Relaxed crystal structures

Sc2AgGa (Fm-3m), relaxed in r2SCAN:
{"group": "Fm-3m", "cell": {"a": 6.771}, "sites": [["Sc", "8c", 0.25, 0.25, 0.25], ["Ag", "4a", 0, 0, 0], ["Ga", "4b", 0.5, 0.5, 0.5]]}

Y2AgGa (Fm-3m), relaxed in r2SCAN:
{"group": "Fm-3m", "cell": {"a": 7.212}, "sites": [["Y", "8c", 0.25, 0.25, 0.25], ["Ag", "4a", 0, 0, 0], ["Ga", "4b", 0.5, 0.5, 0.5]]}

ScZrAgGa (F-43m), relaxed in r2SCAN:
{"group": "F-43m", "cell": {"a": 6.78}, "sites": [["Sc", "4c", 0.25, 0.25, 0.25], ["Zr", "4d", 0.75, 0.75, 0.75], ["Ag", "4a", 0, 0, 0], ["Ga", "4b", 0.5, 0.5, 0.5]]}

Sc4Ag3Ga (P4/mmm), relaxed in r2SCAN:
{"group": "P4/mmm", "cell": {"a": 4.798, "c": 6.837}, "sites": [["Sc", "4i", 0, 0.5, 0.2485], ["Ga", "1a", 0, 0, 0], ["Ag", "1b", 0, 0, 0.5], ["Ag", "1c", 0.5, 0.5, 0], ["Ag", "1d", 0.5, 0.5, 0.5]]}

Sc7HfAg4Ga4 (P-43m), relaxed in r2SCAN:
{"group": "P-43m", "cell": {"a": 6.76}, "sites": [["Hf", "1a", 0, 0, 0], ["Sc", "1b", 0.5, 0.5, 0.5], ["Sc", "3c", 0, 0.5, 0.5], ["Sc", "3d", 0.5, 0, 0], ["Ga", "4e", 0.2488, 0.2488, 0.2488], ["Ag", "4e", 0.7452, 0.7452, 0.7452]]}

Sc4Ag2GaAl (P4/mmm), relaxed in r2SCAN:
{"group": "P4/mmm", "cell": {"a": 4.809, "c": 6.807}, "sites": [["Sc", "4i", 0, 0.5, 0.2472], ["Ga", "1a", 0, 0, 0], ["Ag", "1b", 0, 0, 0.5], ["Ag", "1c", 0.5, 0.5, 0], ["Al", "1d", 0.5, 0.5, 0.5]]}

Sc8Ag4Ga3Sn (Pm-3m), relaxed in r2SCAN:
{"group": "Pm-3m", "cell": {"a": 6.823}, "sites": [["Sc", "8g", 0.255, 0.255, 0.255], ["Sn", "1a", 0, 0, 0], ["Ga", "3c", 0, 0.5, 0.5], ["Ag", "1b", 0.5, 0.5, 0.5], ["Ag", "3d", 0.5, 0, 0]]}

Lu2AgGa (Fm-3m), relaxed in r2SCAN:
{"group": "Fm-3m", "cell": {"a": 7.02}, "sites": [["Lu", "8c", 0.25, 0.25, 0.25], ["Ag", "4a", 0, 0, 0], ["Ga", "4b", 0.5, 0.5, 0.5]]}

Sc8Ag4Ga3Sn (Pm-3m), relaxed in PBEsol:
{"group": "Pm-3m", "cell": {"a": 6.76}, "sites": [["Sc", "8g", 0.2549, 0.2549, 0.2549], ["Sn", "1a", 0, 0, 0], ["Ga", "3c", 0, 0.5, 0.5], ["Ag", "1b", 0.5, 0.5, 0.5], ["Ag", "3d", 0.5, 0, 0]]}

Sc8Ag4Ga3Sn (P4/mmm), relaxed in r2SCAN:
{"group": "P4/mmm", "cell": {"a": 6.803, "c": 6.872}, "sites": [["Sc", "8r", 0.2545, 0.2545, 0.2465], ["Sn", "1b", 0, 0, 0.5], ["Ga", "2e", 0, 0.5, 0.5], ["Ga", "1c", 0.5, 0.5, 0], ["Ag", "1a", 0, 0, 0], ["Ag", "2f", 0, 0.5, 0], ["Ag", "1d", 0.5, 0.5, 0.5]]}
